Relaxed surfaces of Zn2TeS (Cm)

Miller indices refer to the conventional cell with roughly a = 13.6 Å, b = 4.1 Å, c = 7.1 Å, beta = 100.3°. A slab's termination, or an adsorbate's site, needn't be the most stable one. Unless it was free, the lattice is the bulk crystal's, which may come from another functional.

A (010) slab (10 S, 10 Te and 20 Zn atoms), relaxed in r2SCAN:
40
Lattice="7.0366 0 0 2.4282 13.2425 0 0 0 22.4151" pbc="T T F"
Te 2.443 5.691 6.797
Te 5.048 8.868 6.819
S 7.04 2.367 7.177
S 7.352 12.195 7.208
Zn 2.042 3.263 7.513
Zn 6.8 0.16 7.591
Zn 4.742 6.463 7.697
Zn 7.181 9.995 7.731
Zn 1.313 6.512 9.034
Zn 3.73 9.552 8.998
Te 3.74 2.224 9.136
Te 3.83 12.173 9.126
Zn 6.197 3.17 9.196
S 6.177 5.536 9.234
S 8.515 8.883 9.229
Zn 6.367 12.851 9.198
S 7.146 2.281 11.208
Zn 2.336 2.988 11.208
Te 2.534 5.61 11.208
Zn 5.113 6.249 11.208
Te 5.05 8.864 11.208
Zn 7.555 9.769 11.208
S 7.426 12.144 11.208
Zn 2.54 13.133 11.208
Zn 6.197 3.17 13.219
S 6.177 5.536 13.181
S 8.515 8.883 13.186
Zn 6.367 12.851 13.217
Te 3.74 2.224 13.279
Te 3.83 12.173 13.29
Zn 1.313 6.512 13.381
Zn 3.73 9.552 13.417
Zn 4.742 6.463 14.718
Zn 7.181 9.995 14.684
Zn 6.8 0.16 14.824
Zn 2.042 3.263 14.903
S 7.04 2.367 15.238
S 7.352 12.195 15.207
Te 2.443 5.691 15.618
Te 5.048 8.868 15.597

A (11-3) slab (12 S, 12 Te and 24 Zn atoms), relaxed in r2SCAN with the first 16 atoms held:
48
Lattice="7.0336 0 0 2.2731 13.285 0 0 0 24.7461" pbc="T T F"
Zn 6.158 3.625 11.196
Zn 1.18 6.841 11.21
Te 3.715 2.697 11.296
S 6.017 6.014 11.29
S 8.277 9.234 11.416
Te 3.599 12.587 11.381
Zn 3.821 0.104 11.517
Zn 3.484 9.987 11.485
Zn 4.976 6.956 13.229
Zn 7.032 10.172 13.244
Te 2.533 6.028 13.33
S 4.835 9.345 13.323
Te 7.177 2.633 13.414
S 7.095 12.565 13.449
Zn 0.028 0.033 13.518
Zn 2.639 3.435 13.55
Te 5.902 5.903 7.031
Te 8.307 9.335 6.969
S 3.553 12.827 7.238
S 3.546 2.713 7.329
Zn 3.375 10.615 7.723
Zn 3.228 0.522 7.785
Zn 8.167 6.902 7.779
Zn 5.602 3.507 7.856
Zn 0.277 0.344 9.176
Zn 2.376 3.572 9.15
S 7.215 2.71 9.282
Zn 4.758 6.598 9.305
Te 7.198 12.591 9.287
S 2.448 5.935 9.381
Te 4.815 9.222 9.359
Zn 7.349 9.955 9.353
S 3.706 12.618 15.312
Zn 3.662 0.179 15.376
S 3.71 2.579 15.44
Te 8.359 9.351 15.371
Zn 3.819 10.223 15.353
Te 5.986 5.974 15.462
Zn 5.936 3.359 15.624
Zn 1.438 6.74 15.634
Zn 0.081 0.434 16.807
Zn 2.204 3.661 16.813
Zn 4.305 7.007 17.097
Zn 6.832 10.436 17.114
S 7.297 2.627 17.363
S 2.42 5.823 17.505
Te 7.107 12.903 17.685
Te 4.563 9.465 17.787

A (30-1) slab (12 S, 12 Te and 24 Zn atoms), relaxed in r2SCAN with the first 16 atoms held:
48
Lattice="4.0776 0 0 0 22.899 0 0 0 24.811" pbc="T T F"
Zn 0 11.139 11.199
Zn 0 17.169 11.315
S 2.039 3.98 11.364
Zn 0 5.234 11.428
S 2.039 9.879 11.368
Te 2.039 15.55 11.375
Te 2.039 21.146 11.388
Zn 0 22.755 11.577
Zn 2.039 2.56 13.234
Zn 2.039 8.59 13.349
S 0 1.3 13.403
Te 0 6.971 13.41
Te 0 12.567 13.423
S 0 18.299 13.398
Zn 2.039 19.554 13.463
Zn 2.039 14.176 13.612
Te 2.039 9.763 7.051
Te 2.039 15.368 7.053
S 2.039 3.998 7.275
S 2.039 21.015 7.26
Zn 0 4.978 7.676
Zn 0 11.049 7.818
Zn 0 21.995 7.754
Zn 0 16.634 7.921
Zn 2.039 19.7 9.154
Te 0 1.193 9.302
Zn 2.039 2.817 9.264
Zn 2.039 13.944 9.268
S 0 18.439 9.332
Te 0 6.9 9.381
Zn 2.039 8.543 9.402
S 0 12.657 9.409
Zn 0 0.012 15.423
S 2.039 9.8 15.394
S 2.039 15.627 15.389
Zn 0 16.918 15.359
Te 2.039 21.271 15.448
Te 2.039 4.054 15.482
Zn 0 11.069 15.597
Zn 0 5.671 15.717
Zn 2.039 8.036 16.865
Zn 2.039 13.884 16.877
Zn 2.039 2.052 17.094
Zn 2.039 19.374 17.159
S 0 1.067 17.486
S 0 7.129 17.49
Te 0 12.614 17.736
Te 0 18.005 17.778

A (40-1) slab (8 S, 8 Te and 16 Zn atoms), relaxed in r2SCAN with the first 12 atoms held:
32
Lattice="4.0776 0 0 2.0388 14.4636 0 0 0 26.432" pbc="T T F"
Te 2.039 3.959 11.294
Zn 4.078 5.578 11.255
Zn 4.078 0.011 11.781
Te 4.078 12.88 12.069
Zn 2.039 8.488 12.515
S 4.078 7.264 12.86
Zn 2.039 2.674 13.572
S 4.078 1.423 13.685
Te 2.039 10.215 14.516
Zn 4.078 11.834 14.477
Zn 4.078 6.267 15.003
Te 2.039 4.672 15.29
S 2.039 3.194 7.198
Zn 4.078 4.17 7.541
Te 4.078 12.094 7.775
Zn 2.039 13.47 8.47
Te 4.078 6.581 8.62
Zn 2.039 7.979 9.149
Zn 2.039 2.204 9.325
S 4.078 0.983 9.611
Zn 4.078 11.059 10.201
S 2.039 9.739 10.485
Zn 4.078 0.424 15.921
S 4.078 13.549 15.993
S 4.078 7.748 16.837
Zn 2.039 9.006 16.917
Zn 4.078 12.046 17.725
Zn 2.039 3.476 17.79
Te 4.078 1.894 18.021
Zn 4.078 6.105 18.499
Te 2.039 10.892 18.742
S 2.039 5.331 19.206
